Relaxed surfaces of Hf3Au4O8 (R-3m)

Miller indices refer to the conventional cell with roughly a = 6.7 Å, c = 18.2 Å. A slab's termination, or an adsorbate's site, needn't be the most stable one. Unless it was free, the lattice is the bulk crystal's, which may come from another functional.

A (01-12) slab (12 Au, 9 Hf and 24 O atoms), relaxed in r2SCAN:
45
Lattice="6.5169 0 0 0 7.2068 0 0 0 29.4407" pbc="T T F"
O 3.405 4.03 8.036
Au 3.399 2.051 8.377
O 0.146 3.566 8.738
O 0.144 6.044 8.809
Hf 1.72 4.723 9.143
Hf 5.088 4.721 9.147
O 3.406 6.041 9.19
Au 0.142 0.459 9.98
Au 3.407 0.429 10.302
O 1.758 4.5 11.135
O 5.051 4.505 11.142
O 0.139 2.03 11.229
O 3.409 2.24 11.201
Hf 1.719 2.706 12.277
Hf 5.088 2.717 12.292
Au 1.791 6.275 12.302
Au 5.017 6.28 12.308
O 1.951 0.894 13.289
O 4.855 0.899 13.295
O 0.154 3.396 13.422
O 3.4 3.159 13.67
Hf 3.399 1.314 14.72
Au 0.151 4.917 14.72
Au 3.4 4.917 14.72
O 3.4 6.675 15.771
O 0.154 6.438 16.019
O 4.855 1.728 16.146
O 1.951 1.733 16.152
Au 1.791 3.56 17.139
Au 5.017 3.555 17.133
Hf 5.088 7.117 17.149
Hf 1.719 7.128 17.164
O 3.409 0.388 18.239
O 0.139 0.598 18.211
O 1.758 5.334 18.305
O 5.051 5.329 18.299
Au 3.407 2.198 19.138
Au 0.142 2.169 19.46
O 3.406 3.793 20.251
Hf 1.72 5.111 20.297
Hf 5.088 5.114 20.293
O 0.144 3.79 20.632
O 0.146 6.268 20.702
Au 3.399 0.577 21.063
O 3.405 5.804 21.405

A (10-17) slab (20 Au, 15 Hf and 40 O atoms), relaxed in r2SCAN with the first 28 atoms held:
75
Lattice="6.5169 0 0 -3.2584 14.5327 0 0 0 26.9353" pbc="T T F"
Hf 1.629 6.862 11.581
Hf 4.888 6.862 11.581
Au 0 14.128 11.581
Au 3.258 14.128 11.581
O 0 5.57 12.124
O 3.258 5.755 12.211
O -1.806 10.803 12.274
O 1.806 10.803 12.274
Au 1.629 2.152 12.774
Au 4.888 2.152 12.774
Hf 3.258 9.419 12.774
O 1.806 8.034 13.275
O 4.711 8.034 13.275
O 3.258 13.082 13.338
O 0 13.267 13.425
Au 0 4.709 13.968
Au 3.258 4.709 13.968
Hf -1.629 11.976 13.968
Hf 1.629 11.976 13.968
O 3.258 10.684 14.511
O 0 10.869 14.598
O 1.806 1.384 14.661
O 4.711 1.384 14.661
Hf 3.258 0 15.161
Au -1.629 7.266 15.161
Au 1.629 7.266 15.161
O -1.452 13.148 15.662
O 1.452 13.148 15.662
O 1.851 0.257 7.643
Au 3.404 9.8 8.143
O -2.032 11.727 8.384
O 3.359 2.633 8.48
Au 4.663 7.521 8.637
Au 1.983 7.678 8.599
O 1.013 12.493 8.584
Hf -0.754 13.273 8.648
O -0.062 3.001 8.654
Hf 1.639 1.788 8.954
Hf 4.866 1.873 9.481
Au 0.036 9.446 9.465
O 3.201 0.455 9.812
O -0.019 0.578 9.794
O 1.462 5.82 9.8
O 5.161 5.793 9.8
Hf 0.115 4.394 10.184
Au -1.925 11.314 10.35
Au 1.443 11.646 10.379
O 1.45 2.892 10.845
O 5.069 3.101 10.975
O 0.002 8.004 11.083
O 3.268 8.175 11.137
O 3.149 3.662 15.701
O -0.056 3.833 15.81
Au 3.277 9.776 16.321
Au -0.049 9.911 16.437
Hf 1.554 2.514 16.456
Hf 4.763 2.619 16.453
O 3.186 1.234 16.934
O 1.461 6.438 17.006
O 5.018 6.448 17.003
O -0.133 1.461 17.088
Au -2.133 12.392 17.41
Hf -0.016 4.93 17.767
Au 1.556 11.481 17.846
O 1.427 3.676 18.042
O 4.984 3.757 18.038
O 3.252 8.834 18.035
Au 0.168 13.735 18.129
O -0.035 8.891 18.219
Au 2.837 14.364 18.217
Hf -1.682 7.549 18.584
Hf 1.641 7.559 18.571
O 3.024 12.457 18.981
O -0.014 6.451 19.248
O 3.23 6.912 19.563

A (10-14) slab (12 Au, 9 Hf and 24 O atoms), relaxed in r2SCAN with the first 21 atoms held:
45
Lattice="6.5169 0 0 0 9.7163 0 0 0 26.0496" pbc="T T F"
O 0 8.758 11.07
O 3.258 8.916 11.2
Au 1.629 2.673 11.409
Au 4.888 2.673 11.409
Hf 1.629 7.531 11.409
Hf 4.888 7.531 11.409
O 0 6.146 11.618
O 3.258 6.303 11.748
O 1.806 1.465 13.049
O 4.711 1.465 13.049
Hf 3.258 0 13.194
Au 0 4.858 13.194
Au 3.258 4.858 13.194
O 1.806 8.252 13.339
O 4.711 8.252 13.339
O 3.258 3.413 14.641
O 0 3.571 14.77
Hf 1.629 2.185 14.979
Hf 4.888 2.185 14.979
Au 1.629 7.044 14.979
Au 4.888 7.044 14.979
O 3.258 4.086 7.231
O 0 4.506 7.669
O 0 1.888 8.083
Hf 1.658 3.234 8.06
Hf 4.859 3.234 8.06
O 3.258 1.89 8.314
Hf 0 5.627 9.435
O 1.47 6.886 9.536
O 5.046 6.886 9.536
Au 0 0.497 9.621
Au 3.258 0.569 9.741
O 1.473 3.965 9.856
O 5.044 3.965 9.856
O 3.258 0.824 15.084
O 0 0.971 15.16
Au 0 8.797 16.341
O 1.414 5.716 16.418
O 5.103 5.716 16.418
Hf 0 4.375 16.718
O 1.393 2.808 16.963
O 5.124 2.808 16.963
Au 3.258 8.281 17.048
Au 1.869 0.777 17.564
Au 4.648 0.777 17.564
